Relaxed structures: amorphous As44Ga15S41

A learned potential made each cell by melting and quenching, and set its density. DFT then relaxed only the atoms.

A cell of the glass (As36Ga12S33), relaxed in r2SCAN-D3:
81
Lattice="12.7393 0 0 0 12.7393 0 0 0 12.7393" pbc="T T T"
As 9.057 11.986 0.049
Ga 3.369 12.451 0.079
S 3.486 5.159 0.44
As 0.479 9.036 0.658
As 10.997 0.552 0.916
As 9.599 9.699 0.875
As 10.458 4.609 1.033
S 0.668 2.232 1.231
As 5.649 4.679 1.159
S 5.189 8.388 1.408
As 5.374 2.224 1.574
Ga 2.307 3.633 1.758
Ga 3.432 7.112 1.849
S 2.735 11.692 2.189
S 1.313 7.726 2.262
As 11.593 10.113 2.263
As 7.973 10.322 2.647
S 3.832 2.711 3.211
Ga 12.696 2.39 3.412
As 9.798 4.436 3.521
S 0.868 4.572 3.473
As 4.537 10.85 3.495
S 9.138 12.066 3.464
Ga 2.808 0.692 3.834
S 10.49 2.329 3.81
S 7.616 3.942 3.783
S 3.942 6.032 3.852
As 11.087 8.283 3.914
As 8.59 8.436 4.136
S 0.92 1.032 4.898
As 5.006 7.669 4.915
S 4.524 12.549 4.947
As 3.115 9.34 4.963
As 1.611 4.891 5.601
Ga 8.8 11.94 5.695
S 11.846 9.297 5.778
Ga 7.385 4.09 6.042
S 8.207 9.611 6.011
As 0.898 7.249 6.12
S 7.112 0.509 6.382
S 5.334 3.037 6.404
As 12.5 3.803 6.837
As 3.849 4.52 6.911
S 7.799 6.122 6.963
As 4.114 9.651 7.225
S 10.433 12.106 7.239
As 4.751 6.754 7.313
Ga 10.215 9.868 7.35
S 8.673 3.039 7.719
As 2.605 7.763 7.942
As 12.357 6 7.951
As 1.013 2.418 8.449
As 7.859 0.835 8.466
S 3.321 11.398 8.529
S 7.043 10.864 8.712
Ga 8.012 4.93 8.861
As 2.867 3.905 9.119
S 0.203 9.616 9.115
As 9.73 8.45 9.344
S 5.857 1.396 9.474
Ga 5.327 11.983 9.701
As 1.256 5.72 9.796
S 6.132 4.91 10.118
Ga 2.042 10.332 10.225
As 10.706 3.053 10.434
S 9.828 5.284 10.431
As 7.962 9.797 10.497
As 0.416 3.49 10.635
S 6.508 8.132 10.688
S 10.026 12.108 10.718
As 11.493 9.336 10.84
S 2.894 8.528 11.229
As 11.824 0.54 11.359
S 1.617 12.234 11.395
As 6.965 3.855 11.887
Ga 4.908 9.074 12.005
S 5.244 11.389 11.971
S 12.088 7.499 12.071
As 8.677 5.689 12.405
S 3.942 1.901 12.626
As 9.781 2.536 12.72

A cell of the glass (As34Ga12S32), relaxed in r2SCAN-D3:
78
Lattice="12.5791 0 0 0 12.5791 0 0 0 12.5791" pbc="T T T"
S 10.653 8.458 0.202
Ga 9.699 10.507 0.377
As 6.036 0.915 0.544
As 8.318 1.919 0.56
S 11.643 11.763 0.773
Ga 10.804 1.301 1.189
As 2.511 2.44 1.423
As 4.78 3.492 1.646
As 9.717 5.546 1.637
Ga 4.962 7.154 1.559
As 7.725 4.078 1.746
As 3.142 0.028 1.93
S 6.983 8.266 1.97
S 0.992 5.351 2.194
S 8.552 11.185 2.226
S 3.373 8.56 2.268
As 5.484 0.149 2.843
S 4.762 5.41 3.069
As 8.464 7.186 3.185
S 10.627 1.962 3.337
As 1.925 3.75 3.418
S 12.008 8.596 3.353
S 1.881 11.535 3.471
As 7.83 2.501 3.743
As 5.314 2.383 3.818
As 10.055 11.11 3.882
Ga 0.257 6.56 3.996
Ga 3.446 7.268 4.069
As 0.051 2.348 4.215
As 5.853 9.997 4.483
As 10.198 8.648 4.577
S 11.033 5.497 4.947
Ga 1.343 0.411 5.017
As 7.013 6.186 5.175
S 5.284 7.902 5.384
S 1.902 6.758 5.524
S 8.764 12.045 5.475
As 8.262 3.824 5.941
As 12.147 3.936 6.067
S 2.983 1.321 6.233
As 7.484 10.363 6.326
S 5.421 11.246 6.305
S 12.236 12.269 6.487
S 8.073 7.009 6.962
As 4.929 4.517 7.136
As 6.514 2.614 7.238
As 10.264 3.004 7.37
S 11.617 8.811 7.934
As 0.137 1.181 8.15
Ga 0.152 10.684 8.172
S 2.422 10.857 8.208
As 2.634 0.624 8.343
Ga 6.435 6.069 8.335
As 0.552 5.841 8.572
As 3.472 3.597 8.989
S 5.307 7.967 9.19
As 11.197 4.378 9.434
S 11.672 12.304 9.566
Ga 6.918 3.054 9.689
As 10.031 6.506 9.735
S 8.302 9.379 9.74
As 12.208 7.749 9.869
S 7.584 5.179 10.053
S 2.306 5.396 10.093
S 5.227 11.485 10.098
Ga 3.096 10.829 10.517
S 4.795 2.854 10.577
Ga 3.695 7.265 10.729
S 8.525 1.939 10.901
As 6.771 8.363 11.017
As 8.417 11.286 10.994
S 2.281 0.206 11.332
S 2.476 8.952 11.509
Ga 0.096 0.334 11.633
S 5.101 6.2 12.132
As 9.11 6.977 12.125
As 6.17 11.157 12.09
S 12.028 2.397 12.278

A cell of the glass (As36Ga12S33), relaxed in r2SCAN-D3:
81
Lattice="12.7393 0 0 0 12.7393 0 0 0 12.7393" pbc="T T T"
Ga 9.475 6.631 0.168
S 12.634 2.23 0.462
As 12.204 4.511 0.498
As 9.71 4.218 0.595
S 3.401 3.946 0.749
S 2.479 7.227 1.001
S 0.88 10.823 1.1
Ga 11.608 9.548 1.347
As 3.564 1.801 1.393
S 6.426 5.373 1.518
S 9.827 10.845 1.604
As 1.193 1.905 2.242
Ga 1.704 8.904 2.23
S 8.469 1.08 2.331
S 9.151 7.373 2.326
S 6.013 11.546 2.355
As 4.382 5.189 2.475
S 12.431 4.936 2.714
As 3.758 11.55 2.675
As 0.154 12.457 2.741
As 6.368 0.889 3.138
S 12.438 8.642 3.288
Ga 7.633 5.773 3.368
Ga 11.137 6.676 3.366
S 3.524 9.465 3.597
As 10.061 10.848 3.836
S 4.517 3.506 3.939
S 8.9 4.028 4.008
As 9.703 0.568 4.173
As 7.77 10.161 4.604
As 3.614 0.297 4.696
As 1.113 12.675 5.013
S 6.466 6.522 5.146
As 7.574 12.534 5.225
S 10.47 7.03 5.496
Ga 5.503 4.551 5.719
As 2.993 6.587 5.73
Ga 9.772 4.962 5.787
S 0.768 6.399 5.894
Ga 3.043 9.962 5.908
S 0.927 10.733 6.031
S 11.489 3.293 6.113
S 4.431 11.731 6.266
S 6.861 2.797 6.468
S 2.375 3.171 6.898
As 8.854 9.906 6.85
Ga 0.544 4.492 7.028
S 3.453 8.241 7.235
As 3.749 4.919 7.435
As 8.203 12.249 7.649
As 10.722 12.675 7.711
As 10.467 2.363 7.929
S 8.602 5.371 7.898
As 6.901 10.164 8.27
As 7.605 3.282 8.483
S 10.985 7.757 8.732
As 1.198 1.171 9.057
As 4.681 1.968 9.143
S 12.73 4.753 9.241
As 9.965 6.063 9.731
As 0.822 10.363 9.708
As 12.085 2.713 9.766
As 5.697 4.149 9.803
As 4.673 9.132 10.239
Ga 10.606 12.565 10.185
Ga 11.587 9.02 10.53
Ga 7.861 9.55 10.474
As 2.707 2.43 10.558
S 0.246 12.402 10.681
S 4.271 7.016 10.903
S 8.222 7.215 10.96
S 9.906 10.515 11.04
As 5.858 0.829 11.063
As 9.035 3.117 11.204
As 2.519 9.852 11.415
As 2.113 7.406 11.509
S 9.371 0.946 11.692
S 6.07 9.928 11.831
As 6.597 3.073 11.902
As 3.517 0.592 11.981
S 11.616 7.836 12.522

A cell of the glass (As34Ga12S32), relaxed in r2SCAN-D3:
78
Lattice="12.5791 0 0 0 12.5791 0 0 0 12.5791" pbc="T T T"
S 11.353 9.021 0.138
As 4.559 0.467 0.339
S 3.5 4.206 0.615
As 6.862 10.006 0.64
As 1.448 3.298 0.702
Ga 3.262 6.45 0.708
S 10.825 2.578 0.793
As 2.206 0.063 0.952
Ga 8.84 3.569 1.156
As 0.004 5.389 1.186
S 8.965 6.095 1.302
S 5.355 7.092 1.271
As 7.761 12.091 1.62
S 1.352 7.105 1.652
As 1.637 10.425 2.049
As 5.04 9.15 2.098
As 5.645 0.287 2.582
S 12.247 11.237 2.781
As 5.987 2.793 2.952
As 10.075 7.322 3.039
S 8.234 2.792 3.209
As 2.431 0.925 3.286
As 8.761 10.642 3.334
As 12.565 0.78 3.544
S 1.932 4.277 3.939
As 3.047 11.182 3.924
As 6.518 9.444 4.142
As 7.957 7.42 4.309
As 10.416 5.409 4.596
S 9.336 12.061 4.873
S 5.319 2.791 5.148
S 5.025 6.388 5.164
Ga 3.777 4.482 5.317
As 7.952 5.199 5.312
S 11.33 8.794 5.282
As 3.549 8.072 5.484
As 0.617 4.628 5.728
S 1.776 10.567 5.692
Ga 0.35 0.923 6.004
S 11.833 2.986 6.204
Ga 10.394 10.623 6.351
As 10.742 6.992 6.539
As 5.544 9.306 6.534
S 5.111 11.588 6.614
S 2.415 1.425 6.697
As 8.275 7.288 6.717
Ga 2.844 11.884 7.206
As 2.466 4.753 7.436
As 2.085 7.187 7.361
S 11.668 12.192 7.492
S 7.987 1.033 7.657
S 8.824 10.058 7.834
Ga 6.171 0.003 8.515
As 5.252 3.472 8.496
As 7.668 4.01 8.889
As 3.567 8.239 9.055
S 5.329 6.871 9.229
S 12.188 8.974 9.175
Ga 0.234 11.245 9.251
S 2.437 11.362 9.349
S 4.712 1.562 9.419
S 10.552 2.667 9.408
As 8.475 1.873 9.718
Ga 9.901 9.377 9.666
S 6.678 11.155 10.192
As 4.577 5.022 10.306
S 8.874 7.475 10.296
S 1.111 2.85 11.105
As 6.933 4.951 11.147
S 2.571 7.835 11.207
Ga 0.293 8.02 11.158
S 11.924 12.096 11.238
Ga 11.563 2.106 11.304
S 11.968 5.87 11.546
As 10.155 10.764 11.717
As 5.068 10.862 11.76
Ga 10.053 7.085 12.108
S 7.002 3.149 12.461

A cell of the glass (As36Ga12S34), relaxed in r2SCAN-D3:
82
Lattice="12.7944 0 0 0 12.7944 0 0 0 12.7944" pbc="T T T"
S 3.147 11.897 0.163
S 6.464 6.189 0.319
As 12.502 7.878 0.522
As 1.642 9.78 0.492
Ga 4.77 7.671 0.946
As 10.855 9.642 1.027
As 6.148 1.96 1.133
As 5.341 4.336 1.349
As 12.684 11.384 1.445
S 9.803 5.646 1.527
Ga 1.824 5.592 1.562
As 7.974 9.539 1.618
Ga 8.068 7.082 1.784
S 5.603 9.629 1.849
Ga 8.52 1.913 1.931
S 9.555 12.724 2.448
S 12.771 6.737 2.493
S 1.532 3.566 2.573
S 3.533 6.671 2.711
As 5.502 12.79 2.814
As 3.64 2.912 2.869
Ga 6.672 4.506 3.431
As 3.168 0.559 3.646
S 8.511 3.266 3.729
S 7.156 6.659 3.854
Ga 1.695 7.542 3.9
S 1.648 9.776 3.863
As 12.503 0.728 4.287
As 10.074 0.028 4.614
S 6.716 0.46 4.587
As 10.299 10.278 4.619
S 4.721 3.871 4.766
As 11.904 3.102 5.045
As 1.449 4.049 5.531
As 5.898 9.778 5.477
S 3.448 0.781 5.831
Ga 5.394 1.903 5.758
S 1.17 6.29 5.759
As 4.933 7.558 5.914
Ga 1.111 10.582 5.866
As 8.366 9.561 6.187
S 0.392 12.675 6.258
S 11.586 9.591 6.384
S 10.323 5.753 6.465
As 6.745 6.02 6.507
Ga 8.763 7.23 7.194
As 11.464 2.466 7.394
S 2.648 9.805 7.406
As 4.72 10.833 7.501
As 8.678 2.349 7.611
S 8.737 11.041 7.837
S 6.17 2.447 7.88
As 0.916 3.461 8.002
As 10.104 4.392 8.212
As 4.198 7.582 8.309
As 10.889 10.686 8.404
As 4.663 4.049 8.632
S 5.995 5.938 8.814
S 5.394 9.351 9.034
As 2.611 1.846 9.143
S 0.745 5.296 9.142
S 1.634 12.684 9.207
S 8.804 7.722 9.393
S 8.961 1.408 9.599
As 10.834 8.578 9.818
S 1.059 9.824 11.117
As 8.209 2.898 11.183
As 4.662 3.795 11.17
Ga 1.048 4.506 11.282
As 2.527 2.539 11.439
Ga 1.403 12.048 11.355
As 5.993 1.669 11.497
As 10.147 10.311 11.539
S 6.768 11.393 11.595
S 4.201 8.493 11.763
As 7.857 9.426 11.917
S 2.256 6.116 12.27
As 10.807 6.084 12.394
Ga 4.909 10.493 12.48
S 12.527 0.099 12.61
S 11.997 4.206 12.555
S 9.528 1.972 12.69

A cell of the glass (As36Ga12S33), relaxed in r2SCAN-D3:
81
Lattice="12.7393 0 0 0 12.7393 0 0 0 12.7393" pbc="T T T"
As 4.829 4.33 0.078
As 3.167 6.175 0.323
As 4.271 12.504 0.288
S 1.574 9.642 0.351
As 8.386 4.351 0.982
As 1.467 3.313 1.077
As 6.365 5.643 1.581
As 4.984 10.385 1.648
As 3.747 2.903 1.807
As 11.39 8.114 1.79
S 10.367 10.2 1.991
S 9.685 0.647 2.139
S 6.966 11.236 2.07
As 0.218 5.195 2.167
As 12.407 2.854 2.652
As 3.6 6.698 2.763
S 0.67 12.444 2.824
S 9.547 4.273 3.029
S 8.325 7.448 3.039
Ga 8.262 9.657 3.036
Ga 11.225 12.087 3.109
S 6.519 2.223 3.34
As 0.441 8.543 3.445
Ga 8.754 2.146 3.507
As 3.828 4.388 3.728
S 4.013 10.938 3.74
As 6.298 4.437 3.77
Ga 1.734 10.753 3.857
As 1.494 6.357 3.951
As 0.352 2.709 5.026
S 11.629 8.483 5.043
Ga 7.604 7.622 5.174
S 7.876 9.937 5.317
Ga 9.932 4.658 5.4
S 10.629 12.115 5.372
S 5.451 7.016 5.502
Ga 5.626 10.597 5.741
S 9.251 2.389 5.804
S 12.138 4.551 5.915
As 3.884 1.109 5.973
S 1.224 11.201 6.129
As 11.308 1.424 6.264
Ga 11.848 10.318 6.314
S 5.776 12.731 6.507
S 8.894 6.267 6.608
As 4.778 8.611 6.964
S 2.777 4.367 7.181
As 4.678 3.156 7.272
As 2.35 0.791 7.95
S 10.552 9.738 8.035
As 2.694 11.067 7.999
As 10.722 7.522 8.106
S 6.617 8.686 8.264
As 11.405 12.621 9.14
As 9.245 1.179 9.272
As 4.215 1.727 9.305
Ga 2.539 4.887 9.351
S 1.188 10.161 9.368
S 10.529 3.891 9.581
S 3.967 6.756 9.632
S 7.566 12.367 9.586
Ga 6.291 6.978 9.735
S 7.067 4.892 9.818
S 0.746 6.231 9.847
As 0.216 1.69 10.027
S 9.618 7.604 9.987
Ga 9.105 5.432 10.485
S 2.973 3.066 10.633
S 4.122 11.396 11.081
Ga 1.878 11.128 11.316
As 11.47 3.09 11.402
As 11.224 11.825 11.476
As 4.027 8.03 11.575
As 9.727 1.046 11.695
S 6.231 7.97 11.839
As 7.696 12.156 11.802
As 0.553 0.319 12.076
As 0.657 6.036 12.064
As 12.56 8.496 12.337
S 6.155 0.897 12.649
S 9.609 5.871 12.693
